Relaxed crystal structures

Mn4Fe3 (P1), relaxed in r2SCAN:
{"group": "P1", "cell": {"a": 5.293, "b": 5.915, "c": 6.476, "alpha": 68, "beta": 88.53, "gamma": 77.8}, "sites": [["Mn", "1a", 0, 0, 0], ["Mn", "1a", 0.0585, 0.7044, 0.4229], ["Mn", "1a", 0.2077, 0.1398, 0.2772], ["Mn", "1a", 0.3574, 0.5613, 0.1399], ["Mn", "1a", 0.5112, 0.9773, 0.0026], ["Mn", "1a", 0.6436, 0.4273, 0.8596], ["Mn", "1a", 0.789, 0.8399, 0.7201], ["Mn", "1a", 0.9118, 0.2669, 0.572], ["Fe", "1a", 0.1598, 0.4201, 0.8423], ["Fe", "1a", 0.2819, 0.8595, 0.6958], ["Fe", "1a", 0.4144, 0.2753, 0.579], ["Fe", "1a", 0.5536, 0.7017, 0.4424], ["Fe", "1a", 0.6894, 0.1247, 0.2959], ["Fe", "1a", 0.8659, 0.5538, 0.1419]]}
